Relaxed structures from a DFT study of these cases:
- tricarbonyl(trimethylenemethane)ruthenium adsorbed on a full inhibitor layer of benzotriazole (bound by benzotriazole → C6H4N3* + ½ H2; 4.7 per nm²) on bare Cu(111)
- the reaction Ru(tmm)(CO)3 → Ru(tmm)(CO)2* + CO* (Ru(tmm)(CO)3 = tricarbonyl(trimethylenemethane)ruthenium) at a full inhibitor layer of benzotriazole (bound by benzotriazole → C6H4N3* + ½ H2; 4.7 per nm²) on bare Cu(111)
- the reaction Ru(tmm)(CO)3 → Ru(CO)3* + tmm* (Ru(tmm)(CO)3 = tricarbonyl(trimethylenemethane)ruthenium) at a full inhibitor layer of benzotriazole (bound by benzotriazole → C6H4N3* + ½ H2; 4.7 per nm²) on bare Cu(111)
- the reaction [C6H4N3]* + Ru(tmm)(CO)3 → [C6H4N3]Ru(tmm)(CO)2* + CO (Ru(tmm)(CO)3 = tricarbonyl(trimethylenemethane)ruthenium) at a full inhibitor layer of benzotriazole (bound by benzotriazole → C6H4N3* + ½ H2; 4.7 per nm²) on bare Cu(111)
- tricarbonyl(trimethylenemethane)ruthenium adsorbed on a full inhibitor layer of benzotriazole (bound by benzotriazole → C6H4N3* + ½ H2; 4.7 per nm²), less one molecule per cell, on bare Cu(111)
- the reaction Ru(tmm)(CO)3 → Ru(tmm)(CO)2* + CO* (Ru(tmm)(CO)3 = tricarbonyl(trimethylenemethane)ruthenium) at a full inhibitor layer of benzotriazole (bound by benzotriazole → C6H4N3* + ½ H2; 4.7 per nm²), less one molecule per cell, on bare Cu(111)
- the reaction [C6H4N3]* + Ru(tmm)(CO)3 → [C6H4N3]Ru(tmm)(CO)2* + CO (Ru(tmm)(CO)3 = tricarbonyl(trimethylenemethane)ruthenium) at a full inhibitor layer of benzotriazole (bound by benzotriazole → C6H4N3* + ½ H2; 4.7 per nm²), less one molecule per cell, on bare Cu(111)

They can include metastable forms and reference structures, such as a clean host or a free molecule. Learned potentials proposed many of the starting structures, and made any amorphous part.

A slab (C49Cu108H34N21O3Ru), relaxed in r2SCAN+rVV10 with the first 54 atoms held:
216
Lattice="13.0813 0 0 -6.5407 11.3288 0 0 0 32.5" pbc="T T F"
Cu 2.907 0 6
Cu 7.267 0 6
Cu 11.628 0 6
Cu 0.727 1.259 6
Cu 5.087 1.259 6
Cu 9.448 1.259 6
Cu -1.454 2.518 6
Cu 2.907 2.518 6
Cu 7.267 2.518 6
Cu 0.727 3.776 6
Cu 5.087 3.776 6
Cu 9.448 3.776 6
Cu -1.454 5.035 6
Cu 2.907 5.035 6
Cu 7.267 5.035 6
Cu -3.634 6.294 6
Cu 0.727 6.294 6
Cu 5.087 6.294 6
Cu -1.454 7.553 6
Cu 2.907 7.553 6
Cu 7.267 7.553 6
Cu -3.634 8.811 6
Cu 0.727 8.811 6
Cu 5.087 8.811 6
Cu -5.814 10.07 6
Cu -1.453 10.07 6
Cu 2.907 10.07 6
Cu 1.454 0 8.056
Cu 5.814 0 8.056
Cu 10.174 0 8.056
Cu -0.727 1.259 8.056
Cu 3.634 1.259 8.056
Cu 7.994 1.259 8.056
Cu 1.454 2.518 8.056
Cu 5.814 2.518 8.056
Cu 10.174 2.518 8.056
Cu -0.727 3.776 8.056
Cu 3.634 3.776 8.056
Cu 7.994 3.776 8.056
Cu -2.907 5.035 8.056
Cu 1.454 5.035 8.056
Cu 5.814 5.035 8.056
Cu -0.727 6.294 8.056
Cu 3.634 6.294 8.056
Cu 7.994 6.294 8.056
Cu -2.907 7.553 8.056
Cu 1.454 7.553 8.056
Cu 5.814 7.553 8.056
Cu -5.087 8.811 8.056
Cu -0.727 8.811 8.056
Cu 3.634 8.811 8.056
Cu -2.907 10.07 8.056
Cu 1.454 10.07 8.056
Cu 5.814 10.07 8.056
Cu 4.336 0.004 10.142
Cu 6.522 1.224 10.11
Cu 10.919 1.246 10.113
Cu 2.174 1.263 10.104
Cu -0.012 2.485 10.12
Cu 4.367 2.502 10.138
Cu 8.709 2.512 10.084
Cu 2.173 3.769 10.073
Cu 6.532 3.765 10.065
Cu 4.362 5.009 10.096
Cu 8.733 5.021 10.096
Cu -2.2 6.259 10.088
Cu 2.152 6.296 10.105
Cu 6.546 6.307 10.105
Cu 0.003 7.525 10.112
Cu 4.325 7.539 10.077
Cu -2.206 8.792 10.08
Cu 2.166 8.794 10.146
Cu 6.54 8.775 10.092
Cu -4.357 10.059 10.102
Cu 0.006 10.05 10.092
Cu 4.33 10.066 10.121
Cu 2.174 11.304 10.071
Cu 6.531 11.308 10.099
Cu 10.908 3.744 10.172
Cu -0.033 5.037 10.152
Cu 8.712 7.537 10.162
Cu 9.451 1.254 12.037
Cu 7.301 0.03 12.128
Cu 0.711 1.181 12.137
Cu 7.235 2.509 12.076
Cu 2.927 2.631 12.112
Cu 9.352 3.675 12.141
Cu 0.716 3.76 12.08
Cu 2.924 5.055 12.065
Cu 7.267 5.053 12.056
Cu 5.092 6.297 12.081
Cu -1.476 7.527 12.054
Cu 0.631 8.701 12.146
Cu 5.08 8.775 12.081
Cu -1.459 10.038 12.071
Cu 7.239 9.997 12.063
Cu 5.079 1.143 12.211
Cu 5.117 3.857 12.158
Cu 0.695 6.204 12.244
Cu -3.623 6.293 12.159
Cu 2.973 7.566 12.169
Cu -3.573 8.836 12.17
Cu 2.879 10.077 12.195
Cu 5.058 11.214 12.159
Cu -3.675 11.318 12.182
Cu -1.422 2.53 12.251
Cu -1.475 5.052 12.251
Cu 7.208 7.503 12.295
N 1.522 10.561 13.846
N 1.962 0.884 13.861
N 2.437 2.167 13.931
N 5.624 3.167 13.909
N -2.673 5.358 13.941
N 11.681 0.433 14.014
N 5.478 1.817 14.032
N 9.532 4.299 13.964
N 2.615 7.048 14.012
N -4.093 8.642 14.02
N 0.798 9.398 13.968
N 11.92 1.774 14.078
N 1.472 6.317 14.077
N 7.829 7.94 14.141
N 1.731 0.362 15.045
H 9.225 1.617 14.97
H 6.043 5.806 14.967
N 9.078 4.023 15.143
H -1.937 10.224 15.066
C 1.683 11.025 15.12
C 2.516 2.467 15.241
C 5.869 3.64 15.153
C -2.565 5.757 15.246
H 4.78 8.529 15.209
N 0.512 9.101 15.192
N 5.121 11.174 15.173
N 5.616 1.401 15.259
N 1.094 6.064 15.299
C 2.981 7.3 15.291
H -1.098 7.366 15.316
C -3.729 9.004 15.267
C -1.003 2.051 15.398
H 3.248 4.503 15.363
N 7.432 7.828 15.38
C 8.804 0.857 15.618
H -0.452 4.157 15.562
C 6.04 4.943 15.624
C -2.662 9.774 15.735
C 4.044 8.031 15.828
C 2.087 1.314 15.941
C 2.922 3.627 15.907
C -1.76 6.712 15.867
C 5.864 2.518 16.006
C 9.671 4.91 15.994
C 1.06 10.085 15.965
C 11.893 0.828 16.085
C -0.688 3.233 16.078
C 2.006 6.676 16.105
C -4.716 8.479 16.131
C 8.785 1.019 16.986
C 6.216 5.082 16.981
C -2.599 9.971 17.093
C -1.823 6.766 17.243
C 4.096 8.106 17.203
C 2.094 1.286 17.342
C 2.918 3.582 17.28
H 9.22 1.913 17.415
C 6.051 2.678 17.383
C 9.59 5 17.387
H 6.358 6.076 17.388
C 1.065 10.246 17.353
C 11.929 0.771 17.482
C -0.65 3.155 17.452
C 2.076 6.768 17.5
C -4.632 8.684 17.513
H -1.796 10.579 17.491
H 4.904 8.665 17.663
C 8.22 0.051 17.843
C 6.225 3.964 17.845
H 3.244 4.449 17.839
H -1.207 7.491 17.761
H 1.758 0.409 17.876
H 8.939 4.344 17.95
C 2.516 2.425 17.986
H -0.406 4.046 18.018
C -2.68 5.933 17.994
C 3.131 7.484 18.027
C -3.561 9.422 17.973
H 0.618 9.5 17.999
H 5.215 11.166 18.003
H 6.042 1.827 18.051
C -0.903 1.95 18.148
H 1.333 6.29 18.126
H 7.71 8.269 18.187
H 8.267 0.217 18.914
H 6.367 4.137 18.905
H -3.453 9.6 19.038
H 2.516 2.457 19.07
H -2.693 6.032 19.073
H 3.224 7.578 19.103
H -0.862 1.956 19.232
H -0.703 11.3 19.446
H 4.131 0.646 19.478
C 5.013 0.354 20.035
O 8.343 2.582 20.351
O 4.008 4.243 20.598
C 7.327 2.325 20.813
C 4.642 3.357 20.948
C -1.657 11.252 21.391
H 0.423 10.651 21.521
Ru 5.641 1.853 21.585
H 2.955 0.881 21.651
C 3.873 0.594 22.149
C -0.418 11.048 22.077
H -0.436 10.826 23.137
H 3.797 0.396 23.211
C 5.991 2.573 23.321
O 6.193 2.966 24.376

A slab (C43Cu108H30N18O3Ru), relaxed in r2SCAN+rVV10 with the first 54 atoms held:
203
Lattice="13.0813 0 0 -6.5407 11.3288 0 0 0 30" pbc="T T F"
Cu 2.907 0 6
Cu 7.267 0 6
Cu 11.628 0 6
Cu 0.727 1.259 6
Cu 5.087 1.259 6
Cu 9.448 1.259 6
Cu -1.454 2.518 6
Cu 2.907 2.518 6
Cu 7.267 2.518 6
Cu 0.727 3.776 6
Cu 5.087 3.776 6
Cu 9.448 3.776 6
Cu -1.454 5.035 6
Cu 2.907 5.035 6
Cu 7.267 5.035 6
Cu -3.634 6.294 6
Cu 0.727 6.294 6
Cu 5.087 6.294 6
Cu -1.454 7.553 6
Cu 2.907 7.553 6
Cu 7.267 7.553 6
Cu -3.634 8.811 6
Cu 0.727 8.811 6
Cu 5.087 8.811 6
Cu -5.814 10.07 6
Cu -1.453 10.07 6
Cu 2.907 10.07 6
Cu 1.454 0 8.056
Cu 5.814 0 8.056
Cu 10.174 0 8.056
Cu -0.727 1.259 8.056
Cu 3.634 1.259 8.056
Cu 7.994 1.259 8.056
Cu 1.454 2.518 8.056
Cu 5.814 2.518 8.056
Cu 10.174 2.518 8.056
Cu -0.727 3.776 8.056
Cu 3.634 3.776 8.056
Cu 7.994 3.776 8.056
Cu -2.907 5.035 8.056
Cu 1.454 5.035 8.056
Cu 5.814 5.035 8.056
Cu -0.727 6.294 8.056
Cu 3.634 6.294 8.056
Cu 7.994 6.294 8.056
Cu -2.907 7.553 8.056
Cu 1.454 7.553 8.056
Cu 5.814 7.553 8.056
Cu -5.087 8.811 8.056
Cu -0.727 8.811 8.056
Cu 3.634 8.811 8.056
Cu -2.907 10.07 8.056
Cu 1.454 10.07 8.056
Cu 5.814 10.07 8.056
Cu 4.368 -0.001 10.105
Cu 2.172 1.244 10.076
Cu 6.527 1.223 10.134
Cu 10.913 1.253 10.116
Cu -0.024 2.502 10.074
Cu 4.381 2.506 10.129
Cu 8.704 2.53 10.096
Cu 2.193 3.775 10.098
Cu 6.514 3.77 10.086
Cu -0.037 5.015 10.096
Cu 8.71 5.014 10.088
Cu -2.191 6.257 10.085
Cu 2.193 6.275 10.101
Cu 6.511 6.308 10.147
Cu 0.001 7.545 10.088
Cu 4.349 7.533 10.068
Cu 8.707 7.546 10.129
Cu -2.208 8.792 10.094
Cu 2.172 8.798 10.135
Cu 6.546 8.781 10.1
Cu -4.355 10.038 10.095
Cu 0.015 10.049 10.108
Cu 4.327 10.077 10.112
Cu 2.17 11.321 10.073
Cu 6.528 11.307 10.084
Cu 10.894 3.752 10.184
Cu 4.356 5.018 10.177
Cu 9.446 1.291 12.047
Cu 5.091 8.82 12.046
Cu 0.764 1.251 12.077
Cu 2.895 2.466 12.087
Cu 7.241 2.504 12.092
Cu 0.721 3.751 12.057
Cu 7.237 5.039 12.078
Cu 0.724 6.243 12.067
Cu 9.438 6.272 12.065
Cu -1.473 7.52 12.07
Cu 2.925 7.589 12.115
Cu -1.445 10.028 12.073
Cu 7.276 10.05 12.079
Cu -3.657 11.308 12.095
Cu 7.292 0.011 12.163
Cu 5.051 1.137 12.22
Cu -1.421 2.528 12.224
Cu 9.353 3.735 12.197
Cu 5.102 3.808 12.215
Cu 2.824 4.923 12.216
Cu -1.4 5.067 12.238
Cu 5.072 6.339 12.219
Cu 7.232 7.52 12.25
Cu 0.66 8.665 12.175
Cu -3.569 8.835 12.222
Cu 2.896 10.109 12.176
Cu 5.058 11.248 12.152
N 3.825 6.816 13.836
N -0.647 1.746 13.919
N 1.592 10.509 13.853
N 12.106 0.418 13.972
N 5.383 3.119 14.035
N 9.759 4.277 14.028
N 3.022 5.712 14.021
N 1.017 9.266 13.999
N 5.165 1.777 14.066
N -2.148 4.962 14.054
N 7.852 7.788 14.113
N -4.086 8.52 14.08
H 5.125 9.207 14.826
H 8.998 1.721 14.933
C 0.282 1.934 14.901
H 0.836 4.041 14.889
N 6.22 11.095 14.896
C 3.853 7.454 15.048
C 1.649 11.034 15.113
N 9.158 4.227 15.185
N 2.556 5.625 15.223
N 0.733 8.972 15.226
N 5.138 1.283 15.272
C 0.969 3.066 15.34
C 5.515 3.508 15.326
C -1.985 5.375 15.335
H 5.981 5.638 15.31
N 7.414 7.568 15.321
H -1.967 10.012 15.348
H -0.117 6.494 15.415
C -3.772 8.793 15.369
C 0.469 0.678 15.518
C 4.495 8.612 15.473
C 8.606 0.949 15.587
C 5.788 4.751 15.902
C 3.058 6.686 15.918
C -2.722 9.515 15.945
C 9.967 4.904 16.047
C -0.967 6.101 15.96
C 1.105 10.055 15.972
C 5.343 2.342 16.107
C 8.299 8.186 16.154
C 1.828 2.891 16.406
C 1.332 0.516 16.603
O 11.327 2.242 16.837
H 2.392 3.743 16.764
C 4.33 8.957 16.799
C 8.45 1.173 16.938
C 2 1.639 17.035
H -5.078 10.878 17.069
H 4.818 9.856 17.16
H 8.715 2.143 17.34
C 5.844 4.791 17.277
C -1.115 6.318 17.313
C 2.905 7.034 17.263
C -2.719 9.598 17.321
C 0.983 10.285 17.345
C 9.831 5.141 17.419
C 5.4 2.403 17.504
C -4.766 8.289 17.55
C 3.557 8.175 17.685
C 7.931 0.189 17.808
H 6.048 5.738 17.764
H -0.355 6.885 17.839
H -1.928 10.159 17.807
H 2.688 1.567 17.869
H 2.311 6.424 17.933
C 11.511 2.201 17.962
H 8.959 4.793 17.96
C -2.235 5.842 18.033
H 0.579 9.523 18
H 5.271 1.511 18.103
C 5.644 3.637 18.07
C -3.722 8.994 18.113
H 7.543 7.828 18.153
H 3.471 8.487 18.72
H 7.84 0.426 18.862
H 6.485 11.012 18.958
H 5.695 3.729 19.149
H -2.301 6.056 19.094
H -3.669 9.095 19.192
H 4.051 10.901 19.323
C 0.091 3.426 19.848
O 0.925 4.211 19.842
C 0.026 0.278 19.86
Ru 11.795 2.099 19.852
C 10.728 0.164 20.221
H 1.032 0.47 20.212
C 10.351 3.246 20.335
O 9.461 3.898 20.645
C 12.033 0.261 20.801
H 9.863 0.253 20.867
C 12.148 1.197 21.876
H 0.049 1.404 22.283
H 11.316 1.311 22.56

A slab (C43Cu108H30N18O3Ru), relaxed in r2SCAN+rVV10 with the first 54 atoms held:
203
Lattice="13.0813 0 0 -6.5407 11.3288 0 0 0 30" pbc="T T F"
Cu 2.907 0 6
Cu 7.267 0 6
Cu 11.628 0 6
Cu 0.727 1.259 6
Cu 5.087 1.259 6
Cu 9.448 1.259 6
Cu -1.454 2.518 6
Cu 2.907 2.518 6
Cu 7.267 2.518 6
Cu 0.727 3.776 6
Cu 5.087 3.776 6
Cu 9.448 3.776 6
Cu -1.454 5.035 6
Cu 2.907 5.035 6
Cu 7.267 5.035 6
Cu -3.634 6.294 6
Cu 0.727 6.294 6
Cu 5.087 6.294 6
Cu -1.454 7.553 6
Cu 2.907 7.553 6
Cu 7.267 7.553 6
Cu -3.634 8.811 6
Cu 0.727 8.811 6
Cu 5.087 8.811 6
Cu -5.814 10.07 6
Cu -1.453 10.07 6
Cu 2.907 10.07 6
Cu 1.454 0 8.056
Cu 5.814 0 8.056
Cu 10.174 0 8.056
Cu -0.727 1.259 8.056
Cu 3.634 1.259 8.056
Cu 7.994 1.259 8.056
Cu 1.454 2.518 8.056
Cu 5.814 2.518 8.056
Cu 10.174 2.518 8.056
Cu -0.727 3.776 8.056
Cu 3.634 3.776 8.056
Cu 7.994 3.776 8.056
Cu -2.907 5.035 8.056
Cu 1.454 5.035 8.056
Cu 5.814 5.035 8.056
Cu -0.727 6.294 8.056
Cu 3.634 6.294 8.056
Cu 7.994 6.294 8.056
Cu -2.907 7.553 8.056
Cu 1.454 7.553 8.056
Cu 5.814 7.553 8.056
Cu -5.087 8.811 8.056
Cu -0.727 8.811 8.056
Cu 3.634 8.811 8.056
Cu -2.907 10.07 8.056
Cu 1.454 10.07 8.056
Cu 5.814 10.07 8.056
Cu 4.367 0 10.108
Cu 2.179 1.244 10.066
Cu 6.528 1.222 10.132
Cu 10.909 1.255 10.112
Cu -0.029 2.5 10.083
Cu 4.379 2.506 10.133
Cu 8.7 2.531 10.093
Cu 2.188 3.772 10.099
Cu 6.513 3.77 10.084
Cu -0.035 5.012 10.102
Cu 8.709 5.014 10.087
Cu -2.192 6.256 10.083
Cu 2.192 6.276 10.099
Cu 0.003 7.544 10.09
Cu 4.35 7.536 10.072
Cu 8.707 7.543 10.126
Cu -2.204 8.792 10.085
Cu 2.172 8.798 10.136
Cu 6.551 8.78 10.109
Cu -4.358 10.04 10.096
Cu 0.016 10.047 10.109
Cu 4.329 10.075 10.111
Cu 2.17 11.319 10.07
Cu 6.524 11.303 10.085
Cu 10.894 3.751 10.185
Cu 4.355 5.021 10.173
Cu 6.51 6.311 10.152
Cu 9.434 1.292 12.039
Cu 0.769 1.241 12.055
Cu 2.892 2.462 12.094
Cu 7.235 2.504 12.092
Cu 0.711 3.735 12.075
Cu 7.232 5.041 12.077
Cu 0.722 6.241 12.07
Cu 9.438 6.27 12.066
Cu -1.472 7.52 12.064
Cu 2.928 7.594 12.116
Cu 5.099 8.829 12.053
Cu -1.442 10.027 12.072
Cu 7.271 10.059 12.097
Cu -3.655 11.311 12.098
Cu 5.061 11.273 12.148
Cu 7.295 0.002 12.163
Cu 5.057 1.132 12.227
Cu -1.431 2.518 12.245
Cu 9.346 3.734 12.187
Cu 5.092 3.811 12.208
Cu 2.815 4.922 12.197
Cu -1.403 5.068 12.238
Cu 5.075 6.345 12.224
Cu 0.656 8.664 12.186
Cu -3.568 8.838 12.187
Cu 2.908 10.11 12.169
Cu 7.239 7.523 12.273
N 3.839 6.795 13.842
N 1.681 10.476 13.83
N 11.936 0.426 14.016
N -0.876 1.765 14.031
N 5.423 3.128 14.016
N 9.759 4.258 14.018
N -2.186 5.005 14.045
N 2.984 5.724 13.987
N -4.004 8.482 14.043
N 1.049 9.263 14.011
N 5.265 1.776 14.066
N 7.935 7.752 14.131
H 9.268 1.639 14.837
N 6.18 11.065 14.811
C 0.16 1.921 14.907
H 0.69 4.039 14.947
H 5.239 9.094 14.927
C 3.875 7.4 15.072
C 1.814 11.008 15.081
N 9.197 4.117 15.185
N 2.484 5.633 15.175
H 5.99 5.676 15.236
H -1.836 9.998 15.187
N 5.347 1.29 15.272
C 0.906 3.038 15.299
C 5.624 3.53 15.294
C -2.011 5.368 15.34
C -3.624 8.759 15.312
N 0.796 9 15.251
C 0.47 0.632 15.399
H -0.226 6.619 15.428
N 7.56 7.537 15.361
C 8.864 0.901 15.52
C 4.575 8.505 15.547
C 5.873 4.789 15.844
C -2.558 9.503 15.826
C 3.024 6.649 15.906
C -1.034 6.144 15.973
C 1.252 10.07 15.971
C 5.561 2.363 16.088
C 9.992 4.797 16.058
C -4.594 8.156 16.147
C 1.957 2.805 16.165
C 1.512 0.419 16.303
H 2.573 3.642 16.468
C 2.253 1.519 16.663
H -4.827 10.763 16.696
C 8.781 1.147 16.874
C 4.406 8.81 16.883
C 6.014 4.845 17.213
C -2.499 9.619 17.198
H 3.085 1.402 17.347
H 9.125 2.1 17.256
C -1.172 6.307 17.335
C 2.865 6.963 17.258
H 4.937 9.663 17.292
C 1.198 10.323 17.345
C 9.867 4.975 17.44
C 5.701 2.439 17.479
C -4.517 8.287 17.539
H 11.675 0.77 17.599
H 11.438 2.593 17.614
H -1.698 10.202 17.637
H 6.206 5.805 17.678
C 3.574 8.047 17.731
C 8.237 0.205 17.774
H 2.222 6.367 17.894
H -0.449 6.918 17.863
C 5.918 3.689 18.023
H 9.028 4.556 17.982
C -3.462 9.021 18.043
H 0.782 9.594 18.029
H 5.651 1.549 18.093
C 11.865 1.717 18.089
C -2.24 5.728 18.06
H 7.824 7.83 18.185
H 8.202 0.456 18.828
H 3.487 8.335 18.772
C -0.033 1.879 18.871
H 6.032 3.792 19.096
H -0.366 4.001 19.135
H -2.304 5.905 19.128
H -3.367 9.148 19.115
H -6.29 11.075 19.142
C 0.382 0.721 19.599
C 0.045 3.109 19.593
H 1.209 0.811 20.293
Ru 11.562 1.661 20.317
H 0.86 3.254 20.291
C 10.587 0.025 20.417
C 10.065 2.848 20.391
O 9.16 3.551 20.423
O 3.506 10.344 20.476
C 12.032 1.759 22.169
O -0.728 1.829 23.265

A slab (C36Cu108H24N18), relaxed in r2SCAN+rVV10 with the first 54 atoms held:
186
Lattice="13.0813 0 0 -6.5407 11.3288 0 0 0 27.5" pbc="T T F"
Cu 2.907 0 6
Cu 7.267 0 6
Cu 11.628 0 6
Cu 0.727 1.259 6
Cu 5.087 1.259 6
Cu 9.448 1.259 6
Cu -1.454 2.518 6
Cu 2.907 2.518 6
Cu 7.267 2.518 6
Cu 0.727 3.776 6
Cu 5.087 3.776 6
Cu 9.448 3.776 6
Cu -1.454 5.035 6
Cu 2.907 5.035 6
Cu 7.267 5.035 6
Cu -3.634 6.294 6
Cu 0.727 6.294 6
Cu 5.087 6.294 6
Cu -1.454 7.553 6
Cu 2.907 7.553 6
Cu 7.267 7.553 6
Cu -3.634 8.811 6
Cu 0.727 8.811 6
Cu 5.087 8.811 6
Cu -5.814 10.07 6
Cu -1.453 10.07 6
Cu 2.907 10.07 6
Cu 1.454 0 8.055
Cu 5.814 0 8.055
Cu 10.174 0 8.055
Cu -0.727 1.259 8.055
Cu 3.634 1.259 8.055
Cu 7.994 1.259 8.055
Cu 1.454 2.518 8.055
Cu 5.814 2.518 8.055
Cu 10.174 2.518 8.055
Cu -0.727 3.776 8.055
Cu 3.634 3.776 8.055
Cu 7.994 3.776 8.055
Cu -2.907 5.035 8.055
Cu 1.454 5.035 8.055
Cu 5.814 5.035 8.055
Cu -0.727 6.294 8.055
Cu 3.634 6.294 8.055
Cu 7.994 6.294 8.055
Cu -2.907 7.553 8.055
Cu 1.454 7.553 8.055
Cu 5.814 7.553 8.055
Cu -5.087 8.811 8.055
Cu -0.727 8.811 8.055
Cu 3.634 8.811 8.055
Cu -2.907 10.07 8.055
Cu 1.454 10.07 8.055
Cu 5.814 10.07 8.055
Cu 4.367 0 10.105
Cu 2.173 1.244 10.071
Cu 6.529 1.222 10.13
Cu 10.915 1.253 10.118
Cu -0.027 2.5 10.081
Cu 4.379 2.506 10.13
Cu 8.702 2.529 10.094
Cu 2.187 3.773 10.097
Cu 6.513 3.769 10.084
Cu -0.036 5.014 10.1
Cu 8.713 5.014 10.091
Cu -2.193 6.26 10.08
Cu 2.193 6.275 10.1
Cu 6.51 6.307 10.149
Cu 0.005 7.547 10.093
Cu 4.35 7.536 10.069
Cu 8.709 7.542 10.129
Cu -2.204 8.793 10.087
Cu 2.173 8.798 10.139
Cu 6.55 8.778 10.103
Cu -4.357 10.042 10.089
Cu 0.018 10.05 10.11
Cu 4.33 10.077 10.115
Cu 2.173 11.319 10.071
Cu 6.527 11.304 10.084
Cu 10.894 3.75 10.186
Cu 4.354 5.018 10.173
Cu 9.448 1.288 12.043
Cu 5.1 8.821 12.049
Cu 0.762 1.242 12.071
Cu 2.889 2.461 12.088
Cu 7.238 2.502 12.091
Cu 0.71 3.741 12.073
Cu 7.236 5.035 12.077
Cu 0.724 6.246 12.071
Cu 9.44 6.273 12.075
Cu -1.473 7.528 12.064
Cu 2.925 7.587 12.117
Cu -1.441 10.031 12.072
Cu -5.805 10.052 12.084
Cu -3.656 11.315 12.095
Cu 7.303 0.01 12.163
Cu 5.057 1.135 12.216
Cu -1.423 2.53 12.246
Cu 9.347 3.725 12.194
Cu 5.094 3.808 12.211
Cu 2.814 4.914 12.202
Cu -1.406 5.077 12.225
Cu 5.074 6.337 12.216
Cu 0.654 8.672 12.196
Cu -3.57 8.845 12.187
Cu 2.913 10.104 12.171
Cu 5.074 11.259 12.157
Cu 7.238 7.513 12.261
N 3.837 6.782 13.826
N 1.713 10.481 13.832
N 12.043 0.439 13.99
N -0.804 1.785 14.012
N 5.403 3.122 14.025
N 9.762 4.254 14.025
N -2.224 5.064 14.013
N 3.014 5.69 14.002
N -4.072 8.562 14.039
N 1.016 9.306 14.018
N 5.237 1.772 14.056
N 7.909 7.77 14.117
H 9.497 1.554 14.838
H 5.203 9.125 14.84
N 6.163 11.114 14.91
C 0.078 1.986 15.036
C 3.886 7.402 15.046
H 0.596 4.104 15.062
C 1.887 11.005 15.082
N 9.255 4.084 15.212
N 2.548 5.597 15.203
H -1.99 10.182 15.208
N 5.323 1.266 15.254
C 5.616 3.502 15.308
C -2.021 5.437 15.302
H 5.996 5.648 15.285
H -0.299 6.776 15.32
N 7.546 7.518 15.344
C -3.712 8.847 15.312
N 0.747 9.064 15.259
C 9.045 0.846 15.522
C 0.746 3.124 15.496
C 4.567 8.533 15.485
C 0.326 0.715 15.605
C -2.683 9.635 15.836
C 5.882 4.749 15.877
C -1.06 6.26 15.894
C 3.075 6.64 15.909
C 1.27 10.106 15.975
C 5.55 2.323 16.085
C 10.045 4.805 16.057
C -4.644 8.176 16.139
C 1.649 2.935 16.523
C 1.217 0.545 16.67
C 4.421 8.862 16.816
C 9.029 1.076 16.882
H 2.22 3.786 16.871
C 1.876 1.67 17.109
H -5.144 10.894 17.093
C 6.041 4.779 17.244
C -2.614 9.714 17.21
H 4.932 9.741 17.193
H 9.483 1.982 17.264
C -1.144 6.407 17.262
C 2.938 6.977 17.258
C 9.979 4.963 17.447
C 1.256 10.352 17.35
C 5.712 2.371 17.474
C -4.555 8.268 17.533
H 6.249 5.728 17.724
C 3.627 8.091 17.693
H -1.837 10.324 17.657
C 8.418 0.176 17.784
H -0.428 7.05 17.761
H 2.609 1.588 17.904
H 2.323 6.38 17.921
C 5.948 3.609 18.035
H 9.193 4.488 18.021
C -2.142 5.763 18.028
C -3.531 9.038 18.047
H 0.786 9.656 18.033
H 5.665 1.469 18.071
H 7.821 7.753 18.173
H 3.552 8.394 18.731
H 8.433 0.411 18.842
H 6.076 3.693 19.108
H -2.159 5.923 19.1
H -3.426 9.135 19.121
